Relaxed crystal structures

MnInCl3 (Pm-3m), relaxed in r2SCAN:
{"group": "Pm-3m", "cell": {"a": 5}, "sites": [["In", "1a", 0, 0, 0], ["Mn", "1b", 0.5, 0.5, 0.5], ["Cl", "3c", 0, 0.5, 0.5]]}

MnZr2Cl6 (P-3m1), relaxed in r2SCAN+U:
{"group": "P-3m1", "cell": {"a": 3.473, "c": 19.711}, "sites": [["Mn", "1a", 0, 0, 0], ["Zr", "2d", "1/3", "2/3", 0.3305], ["Cl", "2d", "1/3", "2/3", 0.076], ["Cl", "2d", "2/3", "1/3", 0.245], ["Cl", "2d", "2/3", "1/3", 0.416]]}

MnHf2Cl6 (P-3m1), relaxed in r2SCAN+U:
{"group": "P-3m1", "cell": {"a": 3.415, "c": 19.828}, "sites": [["Mn", "1a", 0, 0, 0], ["Hf", "2d", "1/3", "2/3", 0.3308], ["Cl", "2d", "1/3", "2/3", 0.0768], ["Cl", "2d", "2/3", "1/3", 0.2456], ["Cl", "2d", "2/3", "1/3", 0.416]]}

MnZr2Cl6 (P-3m1), relaxed in r2SCAN+U:
{"group": "P-3m1", "cell": {"a": 3.472, "c": 20.809}, "sites": [["Mn", "1a", 0, 0, 0], ["Zr", "2d", "1/3", "2/3", 0.3394], ["Cl", "2d", "2/3", "1/3", 0.072], ["Cl", "2d", "2/3", "1/3", 0.2584], ["Cl", "2d", "2/3", "1/3", 0.4204]]}

MnZr2Cl6 (C2/m), relaxed in r2SCAN+U:
{"group": "C2/m", "cell": {"a": 18.971, "b": 3.413, "c": 7.782, "beta": 122.45}, "sites": [["Mn", "2a", 0, 0, 0], ["Zr", "4i", 0.3163, 0, 0.0045], ["Cl", "4i", 0.4868, 0, 0.217], ["Cl", "4i", 0.8413, 0, 0.2877], ["Cl", "4i", 0.1612, 0, 0.223]]}

MnZr2Cl6 (P3m1), relaxed in r2SCAN+U:
{"group": "P3m1", "cell": {"a": 3.473, "c": 19.692}, "sites": [["Mn", "1a", 0, 0, 0], ["Cl", "1b", "1/3", "2/3", 0.076], ["Cl", "1c", "2/3", "1/3", 0.2453], ["Zr", "1b", "1/3", "2/3", 0.3308], ["Cl", "1c", "2/3", "1/3", 0.4163], ["Cl", "1a", 0, 0, 0.5837], ["Zr", "1c", "2/3", "1/3", 0.6693], ["Cl", "1a", 0, 0, 0.7548], ["Cl", "1c", "2/3", "1/3", 0.924]]}
